Relaxed structures: amorphous As23Se57Te20

A learned potential made each cell by melting and quenching, and DFT then relaxed it at 0 K.

A cell of the glass, with its volume free (As22Se56Te20), relaxed in r2SCAN+rVV10:
98
Lattice="14.5103 0 0 0 14.5103 0 0 0 14.5103" pbc="T T T"
As 3.984 2.804 0.148
As 11.485 10.922 0.099
Se 2.037 1.724 1.082
Te 10.988 5.969 1.067
As 5.674 12.59 1.414
Se 11.085 3.536 1.696
Se 6.072 0.41 1.904
Te 3.573 5.709 1.998
Se 11.317 11.586 2.435
Se 3.5 12.355 2.472
Se 13.447 8.508 2.588
Se 8.735 8.728 2.776
Se 11.86 0.571 3.031
Se 5.983 6.059 2.994
As 13.628 10.924 2.956
As 9.399 0.773 3.169
Te 8.737 3.358 3.204
Se 7.101 12.036 3.294
As 1.988 4.241 3.534
Se 14.507 5.552 3.529
Se 6.739 9.701 3.475
Se 2.219 8.947 3.665
As 13.046 2.495 3.843
Se 3.692 14.068 4.022
Se 6.257 2.864 4.534
As 0.207 7.843 4.5
As 10.467 9.241 4.478
Se 0.558 1.286 4.908
Se 6.098 6.557 5.228
Se 13.387 10.796 5.326
Se 14.076 13.206 5.26
Se 8.769 0.284 5.412
Se 9.677 11.32 5.467
Te 3.652 9.086 5.737
Se 11.785 2.979 5.817
Te 5.247 13.118 5.833
Te 3.026 4.367 5.945
Se 9.82 7.559 6.116
As 6.427 4.268 6.385
Se 8.859 4.187 6.542
Te 11.049 0.691 6.662
Te 0.741 2.45 7.193
Se 7.019 10.335 7.238
Se 2.597 10.929 7.19
Se 12.939 6.057 7.32
Te 2.273 6.622 7.542
As 0.469 13.379 7.54
Se 3.672 14.216 7.537
As 4.823 1.879 7.693
As 11.592 8.045 7.674
As 9.359 10.571 7.733
As 0.572 9.736 7.865
Se 6.977 1.03 8.236
Se 13.646 0.66 8.447
Se 9.373 12.865 8.586
Se 13.83 11.627 8.738
Te 9.56 4.137 8.964
Se 6.562 7.149 8.953
As 5.839 9.466 9.137
Se 1.329 4.908 9.303
Se 10.256 1.657 9.484
As 13.709 6.014 9.634
Te 4.354 6.116 9.702
Se 10.579 7.068 9.681
Se 1.218 8.54 9.857
Se 4.3 2.169 10.069
Se 4.687 13.047 10.052
Se 13.141 3.824 10.442
Se 10.853 12.791 10.443
As 6.055 0.572 10.452
Se 7.229 10.232 10.953
Se 10.335 8.913 11.142
Te 3.089 9.967 11.208
Se 12.588 9.496 11.38
Te 1.462 0.167 11.853
Se 10.213 2.206 11.917
As 8.023 3.139 12.083
Se 8.629 5.529 12.215
Te 5.515 11.727 12.152
Te 5.229 4.983 12.332
Te 9.345 13.371 12.424
Se 13.868 1.217 12.735
Te 12.36 4.778 12.726
As -0.001 11.671 12.685
Se 2.831 4.204 13.036
Se 14.382 6.401 13.055
Se 4.682 0.913 13.17
As 12.969 8.328 13.473
Te 3.053 8.518 13.584
Te 5.559 7.424 13.678
Se 1.768 12.947 13.706
Se 9.197 11.235 13.806
Se 12.665 12.848 13.826
As 6.885 0.638 14.138
Se 0.222 9.824 14.262
Te 0.134 3.024 14.443
Se 7.728 2.874 14.47
Se 8.665 6.167 14.491

A cell of the glass, with its volume free (As24Se58Te20), relaxed in r2SCAN+rVV10:
102
Lattice="14.6378 0 0 0 14.6378 0 0 0 14.6378" pbc="T T T"
Se 11.337 8.376 0.039
Se 3.718 6.343 0.061
As 6.028 7.096 0.135
Se 11.454 3.019 0.277
Se 1.629 2.718 0.505
Te 2.156 8.308 0.538
As 0.725 5.025 0.559
Se 6.453 10.899 0.708
Se 5.664 3.207 0.909
Se 9.968 9.988 1.09
Se 0.791 11.485 1.114
As 4.414 12.303 1.061
Se 10.549 14.449 1.313
As 4.37 1.185 1.43
Se 13.926 0.226 1.522
As 13.207 12.513 1.46
Se 6.013 14.045 1.639
Se 6.04 8.903 1.795
Se 13.612 5.056 2.186
Se 10.215 5.527 2.333
As 11.342 1.828 2.502
Te 8.637 1.913 2.821
Te 1.411 0.203 3.014
Se 2.039 7.263 3.062
Se 3.856 11.539 3.273
As 14.311 7.134 3.371
As 10.64 9.29 3.361
As 1.487 11.024 3.412
As 8.112 5.82 3.518
Te 3.294 4.067 3.596
Se 4.516 1.762 3.794
Se 11.899 11.149 4.193
Se 8.498 9.902 4.29
Se 0.687 13.005 4.583
As 9.32 14.439 4.605
Se 8.125 3.646 4.654
Se 11.602 0.267 4.839
Se 13.952 3.182 5.203
Te 11.451 3.632 5.413
Se 5.268 8.898 5.382
Te 5.332 6.396 5.605
Se 8.835 6.547 5.732
Te 11.408 6.501 5.716
Se 14.492 6.467 5.718
As 10.442 11.902 5.981
Te 2.537 9.128 6.057
Se 3.065 4.237 6.175
Te 14.225 8.975 6.303
Se 9.307 9.807 6.493
Se 8.822 0.911 6.652
Te 4.554 11.729 6.82
Se 2.127 2.175 6.97
Se 7.04 12.585 6.995
As 6.507 0.307 7.065
As 14.416 2.58 7.502
Se 3.407 13.883 7.521
Se 14.314 0.125 7.59
Se 12.228 11.923 7.616
Se 6.171 6.222 8.045
As 12.01 14.303 8.026
As 6.114 3.849 8.341
Se 3.2 8.531 8.474
Se 9.471 4.143 8.561
Se 12.261 8.697 9.144
Se 10.674 2.311 9.27
As 4.232 10.542 9.303
Se 6.826 0.782 9.42
Se 6.348 9.437 9.425
Se 0.65 11.408 9.368
Te 0.435 5.571 9.481
Se 4.085 3.479 9.689
As 0.021 8.975 9.676
Se 9.613 10.894 9.724
Se 3.262 14.22 10.054
Se 7.635 4.327 10.162
Te 12.404 5.575 10.165
As 5.54 13.501 10.153
Se 12.31 14.106 10.53
As 7.542 10.866 10.948
Se 12.004 3.249 11.066
As 11.037 9.401 11.094
Te 9.855 13.817 11.142
Se 1.256 2.543 11.231
Se 9.386 7.633 11.172
Se 0.541 12.283 11.52
Te 4.812 4.881 11.669
As 1.288 4.864 11.898
Se 14.47 8.825 12.078
Se 2.179 8.909 12.284
Se 5.914 13.781 12.514
Se 9.359 1.259 12.589
Se 5.923 8.201 12.645
As 8.139 9.103 12.671
Te 2.705 11.67 12.743
Te 3.472 14.595 12.935
Te 6.491 3.23 13.133
Se 13.925 5.008 13.253
Te 0.383 1.383 13.366
Te 10.21 12.061 13.599
Se 12.738 11.952 13.721
As 11.347 0.9 13.895
Te 9.794 6.374 14.599

A cell of the glass, with its volume free (As22Se56Te20), relaxed in r2SCAN+rVV10:
98
Lattice="14.3749 0 0 0 14.3749 0 0 0 14.3749" pbc="T T T"
Se 8.392 4.891 0.126
Se 10.945 1.189 0.239
Se 12.315 4.218 0.628
Se 11.211 7.07 0.71
Se 1.824 4.454 0.778
Se 14.259 1.262 0.883
Te 11.298 9.76 0.877
Se 8.673 0.983 0.964
Se 4.901 0 1.187
Se 2.706 11.561 1.154
Se 13.289 12.272 1.232
Te 14.204 5.907 1.326
Te 6.819 11.134 1.445
As 6.821 3.846 1.563
Se 5.586 5.934 1.625
As 9.065 6.646 1.723
As 12.474 0.159 1.919
Te 2.034 0.105 3.071
Te 13.235 9.02 3.061
Se 10.027 5.039 3.228
Se 7.066 12.91 3.228
Se 5.254 9.317 3.324
Se 2.34 7.175 3.414
Te 3.4 2.853 3.521
Te 14.128 3.088 3.472
Se 13.728 11.497 3.487
Se 9.411 9.929 3.66
Se 7.995 4.057 3.811
Te 4.439 5.784 3.939
As 3.01 9.403 4.217
Te 9.648 1.164 4.325
Se 0.072 0.772 4.634
Se 10.708 13.238 4.6
Se 5.394 1.736 4.694
As 8.655 11.92 4.794
Se 3.24 13.12 4.894
As 11.088 9.593 5.497
As 6.18 9.662 5.564
Se 14.194 4.473 5.7
Se 7.175 7.505 5.68
Se 10.777 7.295 6.089
As 4.268 0.368 6.386
Se 3.943 9.301 6.449
Se 0.324 9.283 6.486
Se 6.088 13.123 6.478
Se 8.69 1.616 6.605
As 1.853 3.61 6.602
Se 2.96 5.762 6.829
As 0.243 11.709 6.857
Se 9.499 10.254 7.289
As 5.3 5.052 7.395
Te 12.726 1.364 7.549
As 8.838 7.893 7.459
Se 8.323 4.981 7.822
Te 10.373 3.085 7.952
Se 12.635 11.821 8.294
Se 1.329 8.465 8.425
Se 1.978 11.887 8.53
As 7.03 12.565 8.651
Te 1.542 0.026 8.781
Se 4.739 3.126 8.78
Te 9.689 13.665 8.781
Se 0.978 3.425 8.873
Se 12.203 9.558 8.858
Te 6.624 10.026 9.061
Se 5.536 6.685 9.213
Se 12.324 5.43 9.739
As 7.931 1.163 9.806
As 2.948 4.438 9.807
Se 12.042 0.793 9.932
As 7.426 5.349 10.022
Se 14.017 8.939 10.146
Se 6.105 13.974 10.337
Se 3.456 9.456 10.723
Se 9.688 11.933 10.73
Se 8.856 7.106 10.913
Te 0.062 0.244 11.071
Te 10.399 5.106 11.373
Se 9.048 1.426 11.892
Se 2.441 3.251 11.866
As 13.267 6.011 11.964
Se 1.278 6.707 11.971
Te 5.754 9.463 11.953
Se 2.314 10.826 12.207
Te 13.372 11.781 12.268
Se 11.099 12.949 12.34
Se 3.129 14.134 12.569
Te 13.309 3.493 12.783
Se 5.88 2.399 12.894
As 2.863 5.309 13.084
Se 12.861 9.391 13.22
As 7.327 0.477 13.314
Te 8.854 9.744 13.339
As 3.85 1.573 13.964
Se 4.386 8.407 14.07
As 4.362 12.517 14.055
As 2.303 9.509 14.285
Se 8.707 12.098 14.324

A cell of the glass, with its volume free (As24Se58Te20), relaxed in r2SCAN+rVV10:
102
Lattice="14.79 0 0 0 14.79 0 0 0 14.79" pbc="T T T"
Se 12.647 3.894 0.074
Se 9.678 5.619 0.203
As 7.283 5.349 0.278
Se 3.91 13.046 0.376
As 0.997 5.307 0.516
Se 4.377 8.92 0.575
Se 1.118 7.696 0.828
Se 9.159 0.179 0.919
Se 3.201 4.46 1.038
As 2.297 2.164 1.19
Se 9.387 2.54 1.291
As 2.509 11.616 1.702
As 11.761 2.443 1.797
Se 6.634 6.792 2.081
As 12.115 11.339 2.071
Se 0.955 13.453 2.13
Te 12.39 7.423 2.273
Se 12.413 13.723 2.42
Se 3.7 1.026 2.74
Se 0.37 2.739 2.696
Se 10.113 14.148 2.871
As 9.328 9.386 3.062
Se 13.998 10.505 3.336
Te 5.87 3.12 3.405
Se 11.681 3.996 3.648
Te 7.864 5.034 3.644
Te 6.672 9.573 3.635
Se 3.82 12.095 3.689
Se 10.362 7.376 3.904
Te 14.174 6.272 4.009
As 0.041 12.633 4.168
Se 3.512 6.046 4.38
Te 2.836 8.51 4.399
Se 0.668 1.416 4.594
Se 8.564 2.203 4.622
As 8.337 12.294 4.671
As 2.993 2.134 4.821
Se 10.157 10.735 4.842
Se 2.078 11.559 5.165
Te 11.14 2.328 5.506
Se 0.514 8.032 5.475
Se 6.747 10.829 5.841
Te 7.199 6.768 5.909
Te 5.986 14.562 6.221
Se 9.169 13.833 6.322
Se 3.509 0.414 6.458
As 7.044 2.225 6.55
As 3.495 6.235 6.795
Se 1.139 5.547 7.221
Se 14.086 11.885 7.365
Se 4.393 4.19 7.583
Te 11.036 5.088 7.655
Te 8.304 5.104 7.806
Te 1.909 3.168 7.927
As 10.096 12.241 7.94
Se 6.262 8.627 8.095
Se 1.692 9.397 8.141
Se 13.871 3.026 8.212
Se 8.488 1.576 8.426
As 14.025 9.703 8.438
Se 12.095 0.418 8.452
As 8.628 9.261 8.64
Se 8.069 11.58 9.032
Se 11.507 7.229 9.088
Te 0.488 13.376 9.053
Te 6.278 1.395 9.634
Te 2.75 11.782 9.665
Se 10.625 13.76 9.7
As 2.191 7.721 9.797
Se 5.56 7.296 9.895
As 13.519 1.589 10.065
Se 2.459 2.332 10.426
Se 13.992 10.338 10.69
As 10.078 6.69 10.91
Se 4.068 8.84 10.898
Se 8.765 8.754 10.937
Se 6.52 3.53 10.985
Se 12.06 3.008 11.395
Te 0.016 7.945 11.362
Se 3.222 13.506 11.597
Te 3.332 4.208 11.823
Se 12.826 13.356 11.901
As 7.134 14.021 12.084
Se 8.898 0.887 12.208
Te 0.771 5.018 12.625
Se 11.63 7.465 12.63
Se 9.585 11.582 12.805
As 7.91 2.93 12.936
Se 5.285 0.49 13.032
As 3.768 11.704 13.137
Se 0.181 1.497 13.163
Se 6.461 6.563 13.178
As 12.611 1.903 13.481
Se 1.625 10.64 13.482
As 2.56 8.394 13.801
As 11.396 12.876 13.812
Te 14.532 13.824 13.802
Te 6.417 9.02 13.851
Se 7.768 12.53 13.966
Se 10.093 7.868 14.352
Se 6.297 2.043 14.486
Se 12.867 11.063 14.545

A cell of the glass, with its volume free (As22Se56Te20), relaxed in r2SCAN+rVV10:
98
Lattice="14.4876 0 0 0 14.4876 0 0 0 14.4876" pbc="T T T"
Se 6.596 1.766 0.107
Se 6.605 5.551 0.173
Se 10.781 9.481 0.276
As 3.993 14.129 0.292
Te 11.417 4.397 0.421
As 8.094 3.659 0.53
Se 2.073 12.64 0.49
As 13.791 1.147 0.633
Se 2.687 1.646 0.795
Te 0.09 6.73 1.212
As 4.201 4.294 1.307
Se 0.894 9.188 1.392
Se 12.091 14.2 1.561
Se 4.086 6.732 1.717
Se 9.852 11.175 1.675
Te 13.625 3.519 1.896
Se 10.547 6.146 2.13
Se 6.166 11.025 2.386
As 6.483 1.32 2.473
Se 4.604 14.27 2.633
Se 8.308 14.229 2.737
As 8.201 9.796 2.784
Se 2.421 4.038 3.051
As 2.153 6.389 3.107
Se 13.88 11.423 3.173
Se 6.993 5.033 3.409
Se 0.824 0.354 3.643
As 13.18 13.702 3.647
Se 2.968 11.349 3.774
Te 9.464 4.81 4.026
Te 13.372 7.978 4.108
Se 8.169 10.953 4.904
Se 8.303 0.2 5.048
As 0.909 11.465 5.043
As 10.574 0.973 5.069
Se 12.831 5.931 5.509
Se 10.436 8.701 5.618
Se 3.822 6.758 5.679
Se 4.181 10.993 5.744
Te 6.523 3.575 5.769
Se 13.683 2.666 5.879
Te 0.815 8.937 5.855
As 0.499 0.636 6.047
As 8.018 8.775 5.956
Se 2.175 5.158 6.223
Se 11.568 13.523 6.249
Se 4.996 13.042 6.582
Se 2.672 1.473 6.679
As 10.931 6.711 6.829
Se 10.181 2.383 6.974
Te 5.834 5.894 7.126
Se 3.248 13.992 7.838
As 12.409 2.06 7.895
Se 9.875 13.102 7.86
Se 5.985 2.049 8.124
Se 7.677 9.888 8.073
Te 1.002 5.839 8.366
Te 8.42 4.842 8.554
Se 12.296 7.762 8.595
Te 3.524 9.127 8.655
As 11.054 9.835 8.675
Te 13.11 11.507 8.693
Se 11.972 4.108 9.126
Se 0.726 2.587 9.48
As 0.104 9.598 9.664
Se 2.122 10.983 9.733
Te 10.207 0.246 9.779
Se 0.09 0.373 9.826
As 7.158 8.166 9.753
As 7.321 2.747 9.917
Se 7.232 12.93 9.944
Se 2.968 5.469 9.958
Se 9.166 6.819 10
Se 13.736 3.912 10.746
As 2.916 7.726 10.836
Te 5.06 11.94 10.983
Se 10.697 9.887 11.108
Se 5.562 3.765 11.314
Te 8.09 9.98 11.548
Te 3.47 1.129 11.561
Se 10.966 13.242 11.801
Se 1.376 14.201 11.767
Se 13.798 9.761 11.975
As 6.582 13.802 12.08
Se 4.866 7.894 12.192
As 7.04 5.431 12.262
Te 12.803 7.453 12.397
Se 8.954 3.951 12.757
Se 0.412 6.226 13.142
Se 2.327 11.283 13.069
Se 10.483 0.511 13.248
Se 12.475 1.804 13.155
As 2.002 2.653 13.176
Se 3.134 4.72 13.639
Se 7.824 12.572 13.762
Te 8.763 8.296 13.854
Te 3.055 8.988 14.217
Te 5.747 11.008 14.393

A cell of the glass, with its volume free (As24Se58Te20), relaxed in r2SCAN+rVV10:
102
Lattice="14.7018 0 0 0 14.7018 0 0 0 14.7018" pbc="T T T"
Se 4.421 1.632 0.099
Se 3.583 12.683 0.426
Se 1.677 4.285 0.463
As 14.009 10.206 0.459
Se 14.468 7.852 0.716
Te 13.927 4.139 1.179
Se 6.626 7.966 1.233
As 9.511 3.764 1.29
As 2.438 2.155 1.428
Te 12.037 0.899 1.519
Se 7.709 2.218 1.743
Se 11.93 10.356 1.677
Te 1.514 13.281 1.945
Se 8.714 11.138 1.966
Te 0.993 10.65 2.426
Se 6.479 11.71 2.509
Te 4.767 9.014 2.676
Se 3.34 6.836 2.774
Te 9.994 14.306 2.772
Se 10.828 7.495 2.888
Se 8.425 5.206 3.237
Se 3.673 2.971 3.308
Te 13.851 0.594 3.549
As 12.528 9.021 3.646
As 4.054 14.415 3.56
Se 14.141 3.982 3.691
As 7.573 3.093 4.006
As 0.109 6.26 4.292
Se 6.303 0.158 4.586
Se 4.051 12.264 4.713
Se 12.831 12.345 4.653
Te 10.904 5.789 4.851
As 6.507 12.493 4.906
As 11.49 14.344 4.925
Te 2.463 1.249 4.972
Se 9.675 2.448 5.097
As 3.64 6.965 5.14
Se 11.425 10.432 5.292
Se 5.461 5.438 5.621
Se 13.084 6.815 5.926
Se 1.703 5.665 5.969
Se 9.334 13.441 6.036
Te 9.2 8.216 6.055
Te 1.408 13.291 6.405
As 8.76 0.973 6.766
Se 13.621 3.517 7.167
Se 2.718 9.727 7.339
Te 13.668 14.404 7.273
Se 5.133 9.825 7.374
Se 8.158 10.249 7.382
As 4.634 0.051 7.567
Se 8.979 6.485 8.02
Te 4.786 5.53 8.106
Te 3.26 3.254 8.224
Se 10.66 1.279 8.341
Se 6.421 13.234 8.253
Se 14.65 1.799 8.403
Te 11.422 3.724 8.479
Se 2.733 13.594 8.567
Te 12.473 11.369 8.655
Se 12.069 8.855 9.06
As 5.102 11.425 9.19
Se 4.985 1.682 9.306
Se 0.749 7.349 9.301
Se 7.287 7.385 9.325
Te 10.233 12.658 9.505
As 2.519 8.995 9.598
As 8.543 9.451 9.646
Se 0.986 10.654 10.417
As 1.092 4.274 10.571
Se 12.649 6.021 10.694
As 13.705 8.256 10.744
Se 6.755 10.613 10.772
Se 0.206 13.9 10.829
Se 8.206 0.56 10.958
Se 8.8 4.173 11
Te 3.15 5.852 11.222
As 10.051 2.128 11.471
Se 1.783 2.254 11.715
Se 11.201 13.73 11.666
As 14.269 1.328 11.834
As 13.255 12.503 11.833
Se 5.01 4.414 12.22
Se 14.072 4.948 12.221
Se 9.12 7.545 12.152
Se 5.482 13.701 12.39
Te 2.146 11.478 12.64
As 10.073 5.37 12.685
As 7.148 0.576 13.11
Se 10.316 10.913 13.293
Se 1.164 7.708 13.487
As 3.474 14.511 13.508
Se 2.982 9.196 13.577
Se 10.433 2.304 13.82
Se 0.093 0.496 14.063
Se 5.465 7.202 14.09
Se 13.189 13.496 14.137
Te 10.362 8.534 14.216
As 8.203 11.605 14.305
Se 4.863 4.885 14.506
Se 8.657 13.953 14.481
Se 8.572 5.425 14.577
